Relaxed structures from a DFT study of a Si dangling bond (backed by three Si) near the interface of HfO2 on Si(001)

They can include metastable forms and reference structures, such as a clean host or a free molecule. Learned potentials proposed many of the starting structures, and made any amorphous part.

A reaction's end (H6Hf39NO90Si104, net moment 1 μB), relaxed in HSE06:
240
Lattice="10.8885 0 0 0 10.8885 0 -0.3885 -0.5417 31.6355" pbc="T T T"
O 6.482 9.596 0.027
O 1.349 9.392 0.188
O 1.119 4.157 0.316
Si 7.638 8.427 0.427
Si 0.174 10.515 0.402
Si 5.355 10.732 0.458
Si 2.374 3.128 0.583
Si 5.795 5.081 0.748
Si 10.866 5.289 0.67
Si 2.399 8.262 0.734
Si 7.377 3.286 0.894
Si 1.218 1.361 1.709
Si 9.334 9.528 1.708
Si 6.521 1.367 1.869
Si 3.95 4.181 1.94
Si 6.686 6.863 1.946
Si 3.919 9.554 1.921
Si 9.288 4.121 1.965
Si 1.144 6.802 2.018
Si 8.02 0.03 3.128
Si 2.537 0.069 3.203
Si 10.71 2.668 3.16
Si 10.621 8.209 3.228
Si 5.207 2.729 3.283
Si 2.583 5.496 3.313
Si 8.033 5.543 3.341
Si 5.272 8.185 3.269
Si 1.149 9.573 4.544
Si 6.665 9.573 4.549
Si 3.866 1.375 4.638
Si 9.345 1.363 4.556
Si 1.182 4.064 4.551
Si 6.616 4.115 4.591
Si 3.907 6.858 4.657
Si 9.377 6.87 4.687
Si 5.283 0.015 5.927
Si 10.687 0.016 5.936
Si 7.989 2.736 5.919
Si 10.748 5.448 5.943
Si 2.506 8.218 5.941
Si 2.516 2.745 5.968
Si 5.261 5.46 5.973
Si 7.978 8.226 5.97
Si 1.155 1.375 7.298
Si 6.63 1.377 7.3
Si 3.891 4.099 7.328
Si 9.357 4.096 7.274
Si 1.193 6.818 7.32
Si 6.626 6.841 7.302
Si 3.904 9.551 7.28
Si 9.344 9.557 7.331
Si 2.541 0.019 8.623
Si 10.699 2.743 8.649
Si 8.004 5.469 8.618
Si 5.243 8.178 8.646
Si 7.976 0.019 8.684
Si 5.264 2.728 8.666
Si 2.545 5.461 8.695
Si 10.699 8.171 8.668
Si 3.875 1.358 10.009
Si 9.352 1.391 10.015
Si 1.167 4.081 10.034
Si 6.65 4.121 9.975
Si 3.925 6.817 10.039
Si 9.344 6.793 10.024
Si 1.204 9.539 9.987
Si 6.589 9.529 10.021
Si 10.746 0.026 11.331
Si 8.006 2.786 11.341
Si 5.212 -0.004 11.377
Si 2.528 2.708 11.388
Si 5.294 5.432 11.371
Si 10.708 5.442 11.401
Si 7.929 8.121 11.354
Si 2.549 8.185 11.362
Si 6.57 1.458 12.613
Si 9.343 9.523 12.573
Si 3.925 4.062 12.71
Si 1.231 6.798 12.716
Si 1.181 1.352 12.784
Si 9.354 4.088 12.787
Si 6.612 6.759 12.798
Si 3.869 9.514 12.783
Si 7.975 0.072 13.79
Si 10.673 8.17 13.94
Si 5.256 2.721 14.113
Si 2.635 5.438 14.079
Si 5.203 8.107 14.129
Si 2.526 -0.006 14.18
Si -0.139 2.75 14.157
Si 7.983 5.396 14.191
Si 6.67 9.617 15.129
Si 9.23 1.338 15.284
Si 9.458 6.787 15.394
Si 1.104 9.434 15.408
Si 3.952 1.326 15.54
Si 1.304 4.112 15.496
Si 6.582 4.043 15.581
Si 3.911 6.738 15.62
Si 8.095 8.36 16.407
Si 10.308 -0.28 16.538
Si 1.969 7.629 16.631
Si 5.539 0.004 16.724
Si 0.324 5.878 16.696
Si 7.666 2.31 16.755
Si 2.902 2.978 16.87
Si 5.135 5.216 17.083
O 9.159 9.499 17.174
O 6.618 1.131 17.291
O 6.954 7.674 17.294
O 4.022 4.032 17.542
H 8.359 2.849 17.949
O 4.989 9.917 17.936
O 10.577 0.416 18.002
H 2.158 8.059 18.033
O -0.032 5.412 18.198
O 2.346 2.33 18.262
O 5.735 5.759 18.506
Hf 5.984 7.991 19.025
Hf 9.221 10.216 19.292
Hf 0.994 1.382 19.434
O 7.734 8.944 19.388
O 3.914 7.894 19.546
O 1.677 10.29 19.509
Hf 3.682 9.993 19.68
O 10.564 2.816 19.761
O 8.576 6.119 19.836
O 8.071 0.872 19.879
O 4.313 1.06 19.931
Hf 10.112 4.832 19.941
O 5.962 2.998 20.035
Hf 3.923 3.167 20.178
O 10.12 8.731 20.276
Hf 6.836 4.944 20.441
O 2.477 4.557 20.461
O 8.503 3.751 20.635
O 5.505 9.729 20.589
O 6.529 7.112 20.734
O 10.486 0.361 20.754
Hf 6.23 0.914 20.761
O 2.077 1.964 21.04
O 4.812 5.055 21.022
Hf 3.326 6.614 21.104
Hf 8.4 7.83 21.164
Hf 9.21 1.988 21.36
Hf 0.853 9.554 21.447
O 0.34 5.243 21.522
O 1.51 7.621 21.546
O 2.943 10.047 21.601
O 7.66 9.823 21.867
O 7.321 1.913 22.186
O 4.012 2.892 22.207
Hf 1.669 3.793 22.271
O 4.426 7.654 22.295
O 9.139 6.316 22.408
O -0.219 2.793 22.541
O 6.897 4.907 22.487
O 5.243 0.454 22.62
Hf 3.197 0.837 22.711
Hf 5.728 9.079 22.718
O 10.191 8.697 22.82
O 3.017 5.463 22.884
Hf 0.155 6.729 22.979
O 1.082 -0.267 23.229
Hf 4.99 4.544 23.169
O 7.429 7.92 23.246
O 9.231 0.731 23.401
O 2.05 2.224 23.657
Hf 8.636 9.711 23.718
O 0.868 5.019 24.046
Hf 7.851 5.969 24.02
Hf 0.217 1.449 24.06
Hf 6.797 1.448 24.098
O 1.622 7.719 24.313
O 5.85 3.172 24.369
O 6.704 10.319 24.368
O 3.314 -0.284 24.472
O 5.762 5.939 24.518
O 5.003 8.55 24.734
O 9.939 6.6 24.837
Hf 2.598 6.003 24.921
O 3.641 4.265 24.957
O 8.54 4.36 25.228
Hf 1.676 9.549 25.25
O 0.295 2.824 25.526
O 5.195 1.243 25.586
O 8.874 9.552 25.707
O 0.735 0.355 25.755
O 7.978 1.473 25.78
Hf 10.518 4.751 25.786
O 7.673 6.998 25.844
Hf 4.798 10.213 25.881
Hf 5.697 7.213 26.092
Hf 4.426 2.984 26.174
O 1.423 5.628 26.526
O 3.667 6.8 26.463
Hf 9.44 7.691 26.59
O 0.366 8.67 26.724
O 3.077 9.454 26.767
Hf 7.83 3.246 26.905
O 5.912 4.057 26.928
O 6.253 9.153 27.031
Hf 8.05 -0.192 27.313
Hf 0.565 1.775 27.315
O 2.681 2.628 27.274
O 9.817 3.312 27.362
O 9.918 5.904 27.522
O 4.54 0.266 27.947
O 9.871 0.46 27.861
O 7.189 1.646 28.087
Hf 2.341 6.586 28.11
O 6.137 6.683 28.1
O 8.951 8.855 28.215
O 1.48 0.159 28.518
O 3.738 5.234 28.619
O 7.812 4.318 28.719
Hf -0.027 9.672 28.682
Hf 3.162 9.874 28.789
Hf 5.856 4.838 28.92
O 0.72 2.909 28.98
O 4.827 2.909 29.04
O 1.679 8.402 28.982
Hf 2.653 3.538 29.124
Hf 10.159 4.485 29.1
O 1.288 5.27 29.192
Hf 6.394 8.422 29.165
O 6.991 10.37 29.188
Hf 5.67 1.094 29.29
O 4.425 8.418 29.267
H 9.225 1.793 29.499
N 9.361 2.556 30.155
O 7.489 7.391 30.546
O 10.26 10.269 30.51
H 8.475 2.711 30.626
O 4.443 -0.046 30.663
H 10.03 2.216 30.835
O 2.741 2.446 30.803
O 5.373 5.007 30.84
O 9.87 5.279 30.917
H 2.668 7.032 31.228

A reaction's end (H6Hf39NO90Si104, net moment 1 μB), relaxed in HSE06:
240
Lattice="10.8885 0 0 0 10.8885 0 -0.3885 -0.5417 31.6355" pbc="T T T"
O 1.458 9.373 0.144
O 1.17 4.138 0.321
Si 7.609 8.427 0.372
Si 0.28 10.477 0.374
Si 5.342 10.731 0.435
Si 2.41 3.097 0.56
Si 10.851 5.188 0.665
Si 2.453 8.211 0.73
H 8.878 0.135 0.751
Si 7.454 3.159 0.845
Si 5.861 4.968 0.756
Si 9.233 9.707 1.559
Si 1.255 1.328 1.71
Si 6.509 1.328 1.915
Si 3.972 4.137 1.944
Si 6.708 6.82 1.901
Si 3.946 9.523 1.927
Si 9.304 4.043 1.983
Si 1.114 6.776 1.967
Si 2.559 0.033 3.21
Si 7.958 -0.019 3.212
Si 10.727 2.608 3.172
Si 10.628 8.204 3.204
Si 5.19 2.681 3.311
Si 2.566 5.466 3.28
Si 8.05 5.503 3.32
Si 5.295 8.133 3.256
Si 1.189 4.027 4.547
Si 1.153 9.544 4.539
Si 9.347 1.318 4.571
Si 6.62 4.084 4.584
Si 3.901 6.819 4.632
Si 6.645 9.502 4.603
Si 3.865 1.338 4.664
Si 9.379 6.848 4.664
Si 10.691 -0.025 5.945
Si 7.993 2.709 5.92
Si 10.751 5.419 5.93
Si 2.512 8.182 5.932
Si 5.273 -0.027 5.954
Si 2.514 2.713 5.98
Si 5.257 5.428 5.962
Si 7.986 8.171 5.99
Si 1.15 1.345 7.306
Si 6.635 1.345 7.303
Si 3.896 4.068 7.329
Si 9.359 4.071 7.272
Si 1.196 6.785 7.312
Si 6.622 6.796 7.309
Si 3.893 9.513 7.294
Si 9.348 9.518 7.339
Si 2.535 -0.011 8.632
Si 8.003 5.434 8.625
Si 7.981 -0.011 8.687
Si 5.269 2.697 8.668
Si 10.697 2.717 8.652
Si 2.548 5.432 8.693
Si 5.244 8.145 8.651
Si 10.706 8.137 8.672
Si 3.877 1.331 10.011
Si 9.353 1.365 10.02
Si 1.169 4.055 10.035
Si 6.651 4.089 9.983
Si 3.926 6.787 10.043
Si 9.344 6.764 10.026
Si 1.203 9.51 9.996
Si 6.591 9.501 10.022
Si 10.747 0.002 11.337
Si 8.009 2.759 11.349
Si 5.215 -0.029 11.379
Si 2.531 2.684 11.389
Si 5.296 5.405 11.376
Si 10.711 5.417 11.403
Si 7.934 8.096 11.356
Si 2.553 8.16 11.367
Si 6.572 1.434 12.619
Si 9.342 9.501 12.578
Si 3.926 4.038 12.714
Si 1.232 6.776 12.718
Si 1.184 1.331 12.787
Si 9.357 4.066 12.791
Si 6.616 6.736 12.8
Si 3.873 9.492 12.785
Si 7.977 0.05 13.796
Si 10.677 8.152 13.944
Si 5.26 2.701 14.117
Si 2.635 5.417 14.081
Si 5.209 8.088 14.131
Si 2.532 -0.025 14.182
Si -0.135 2.731 14.159
Si 7.988 5.378 14.195
Si 6.673 9.598 15.137
Si 9.232 1.321 15.286
Si 9.462 6.772 15.398
Si 1.109 9.419 15.411
Si 3.955 1.308 15.544
Si 1.304 4.096 15.5
Si 6.584 4.027 15.585
Si 3.914 6.722 15.617
Si 8.105 8.349 16.416
Si 10.318 10.6 16.542
Si 1.975 7.615 16.633
Si 5.542 -0.01 16.73
Si 0.328 5.865 16.701
Si 7.669 2.295 16.759
Si 2.906 2.965 16.869
Si 5.135 5.205 17.083
O 9.171 9.489 17.182
O 6.623 1.115 17.295
O 6.97 7.663 17.31
O 4.023 4.022 17.534
O 4.992 9.904 17.945
O 10.588 0.416 18.004
H 8.365 2.837 17.95
H 2.171 8.046 18.034
O -0.03 5.413 18.207
O 2.347 2.317 18.258
O 5.726 5.755 18.507
Hf 5.975 7.995 19.022
Hf 9.229 10.224 19.292
Hf 0.999 1.394 19.441
O 7.724 8.967 19.395
O 1.678 10.297 19.522
O 3.909 7.892 19.563
Hf 3.682 10 19.695
O 10.577 2.833 19.771
O 8.581 6.136 19.843
O 8.086 0.885 19.876
O 4.333 1.061 19.936
O 5.974 3.007 20.035
Hf 10.117 4.849 19.956
Hf 3.946 3.166 20.215
O 10.112 8.744 20.296
Hf 6.833 4.944 20.441
O 2.493 4.562 20.483
O 8.51 3.767 20.643
O 5.495 9.723 20.603
O 6.521 7.111 20.721
O 10.494 0.374 20.754
Hf 6.249 0.886 20.769
O 2.094 1.979 21.048
O 4.822 5.054 21.051
Hf 3.346 6.617 21.129
Hf 8.381 7.838 21.152
Hf 9.216 1.999 21.366
O 0.351 5.276 21.532
Hf 0.86 9.578 21.459
O 1.526 7.645 21.564
O 2.947 10.071 21.616
O 7.623 9.886 21.873
O 7.317 1.924 22.181
O 4.05 2.879 22.24
Hf 1.665 3.813 22.275
O 4.428 7.674 22.314
O 9.15 6.356 22.408
O -0.218 2.826 22.541
O 6.908 4.932 22.489
O 5.242 0.458 22.633
Hf 3.193 0.862 22.731
O 10.205 8.739 22.842
Hf 5.705 9.113 22.75
O 3.047 5.442 22.926
Hf 0.171 6.77 22.987
O 1.092 -0.234 23.24
Hf 5.021 4.532 23.219
O 7.426 7.96 23.225
O 9.261 0.751 23.35
O 2.04 2.26 23.663
Hf 8.629 9.758 23.69
Hf 7.849 6.008 24.003
Hf 0.213 1.484 24.07
Hf 6.767 1.486 24.087
O 0.88 5.05 24.054
O 1.649 7.73 24.333
O 5.973 3.247 24.417
O 6.696 10.355 24.413
O 3.31 -0.256 24.48
O 5.749 5.996 24.499
O 9.949 6.652 24.828
O 4.986 8.591 24.751
Hf 2.626 5.997 24.944
O 3.679 4.254 25.081
O 8.566 4.426 25.21
Hf 1.663 9.583 25.241
O 0.253 2.865 25.527
O 5.13 1.321 25.576
O 8.031 1.529 25.706
O 8.874 9.606 25.681
O 0.732 0.408 25.773
Hf 10.535 4.81 25.761
O 7.669 7.041 25.825
Hf 4.774 10.268 25.903
Hf 5.697 7.253 26.087
Hf 4.413 2.995 26.382
O 1.429 5.679 26.549
O 3.687 6.82 26.485
Hf 9.425 7.768 26.552
O 0.351 8.723 26.701
Hf 7.825 3.277 26.826
O 3.045 9.478 26.763
O 5.969 4.183 26.895
O 6.241 9.177 27.036
Hf 8.029 -0.154 27.273
Hf 0.502 1.83 27.337
O 2.529 2.704 27.319
O 9.8 3.401 27.356
O 9.907 5.994 27.506
O 9.827 0.51 27.85
O 4.51 0.282 27.927
O 7.076 1.66 27.919
Hf 2.383 6.683 28.118
O 6.146 6.719 28.11
O 8.933 8.909 28.188
O 1.452 0.226 28.513
Hf -0.044 9.722 28.644
O 4.738 2.935 28.735
O 3.711 5.29 28.707
O 7.83 4.248 28.766
Hf 3.139 9.949 28.789
Hf 5.859 4.876 28.875
Hf 10.159 4.636 29.013
O 1.647 8.46 28.967
O 0.565 2.979 29.075
Hf 2.542 3.612 29.141
O 6.961 -0.462 29.16
O 1.242 5.369 29.178
O 4.353 8.412 29.197
Hf 6.336 8.48 29.159
Hf 5.696 1.175 29.286
H 7.648 2.897 30.178
O 7.465 7.389 30.49
O 10.309 10.228 30.503
O 4.431 -0.027 30.643
H 8 1.385 30.709
N 7.297 2.123 30.761
O 2.773 2.464 30.762
O 5.451 4.774 30.812
O 9.774 5.076 30.908
H 2.745 6.965 31.244
O 6.019 9.01 31.571
